Relaxed surfaces of Sc5RuS4 (I4/m)

Miller indices refer to the conventional cell with roughly a = 8.2 Å, c = 5.2 Å. A slab's termination, or an adsorbate's site, needn't be the most stable one. Unless it was free, the lattice is the bulk crystal's, which may come from another functional.

A (310) slab with N added as an adsorbate (1 N, 4 Ru, 16 S and 20 Sc atoms), relaxed in RPBE with the first 20 atoms held:
41
Lattice="5.3679 0 0 2.6839 13.332 0 0 0 23.1114" pbc="T T F"
Ru 5.368 13.212 6.002
S 5.368 2.568 6.102
S 2.684 5.219 6.216
S 5.368 7.878 6.221
S 2.684 10.543 6.25
Sc 5.368 10.861 6.415
Sc 2.684 2.599 6.491
Sc 2.684 13.204 6.474
Sc 5.368 5.165 6.551
Sc 2.684 7.864 6.77
Sc 5.368 13.307 8.615
Sc 5.368 2.578 8.766
Sc 2.684 5.199 8.931
Sc 5.368 7.911 8.875
S 2.684 2.576 9.01
S 5.368 5.197 9.033
Sc 2.684 10.42 8.955
S 5.368 10.678 9.01
S 2.684 13.229 9.006
Ru 2.684 7.883 9.172
Ru 5.16 2.731 11.408
S 2.63 0.001 11.473
S 5.02 8.003 11.545
Sc 5.294 0.163 11.639
S 2.495 5.518 11.566
S 2.697 10.786 11.61
Sc 2.451 2.769 11.68
Sc 5.198 5.36 11.659
Sc 2.281 8.187 12.02
Sc 5.377 10.706 11.976
Sc 5.196 2.69 13.808
Sc 2.544 0.019 14.015
Sc 2.439 5.388 14.06
Sc 4.992 7.774 14.122
N 5.065 11.373 14.058
Sc 3.103 10.747 14.182
S 5.238 0.057 14.357
S 2.501 2.736 14.379
S 5.13 5.239 14.404
Ru 6.174 9.785 14.429
S 2.471 8.006 14.634

A (310) slab (4 Ru, 16 S and 20 Sc atoms), relaxed in RPBE with the first 20 atoms held:
40
Lattice="5.3679 0 0 2.6839 13.332 0 0 0 23.1114" pbc="T T F"
Ru 5.368 13.212 6.002
S 5.368 2.568 6.102
S 2.684 5.219 6.216
S 5.368 7.878 6.221
S 2.684 10.543 6.25
Sc 5.368 10.861 6.415
Sc 2.684 2.599 6.491
Sc 2.684 13.204 6.474
Sc 5.368 5.165 6.551
Sc 2.684 7.864 6.77
Sc 5.368 13.307 8.615
Sc 5.368 2.578 8.766
Sc 2.684 5.199 8.931
Sc 5.368 7.911 8.875
S 2.684 2.576 9.01
S 5.368 5.197 9.033
Sc 2.684 10.42 8.955
S 5.368 10.678 9.01
S 2.684 13.229 9.006
Ru 2.684 7.883 9.172
Ru 5.361 2.782 11.446
S 2.68 5.464 11.579
S 5.367 8.09 11.605
S 2.682 10.768 11.608
S 5.364 13.318 11.604
Sc 5.363 0.253 11.658
Sc 2.677 2.752 11.736
Sc 5.365 5.469 11.681
Sc 2.682 8.086 11.845
Sc 5.365 10.688 11.99
Sc 5.362 2.801 13.849
Sc 2.681 5.501 14.06
Sc 5.367 8.064 14.125
Sc 2.687 10.794 14.138
Sc 5.36 13.129 14.202
S 5.361 0.12 14.362
S 2.679 2.787 14.396
S 5.364 5.448 14.398
S 2.683 8.1 14.507
Ru 5.361 10.785 14.608
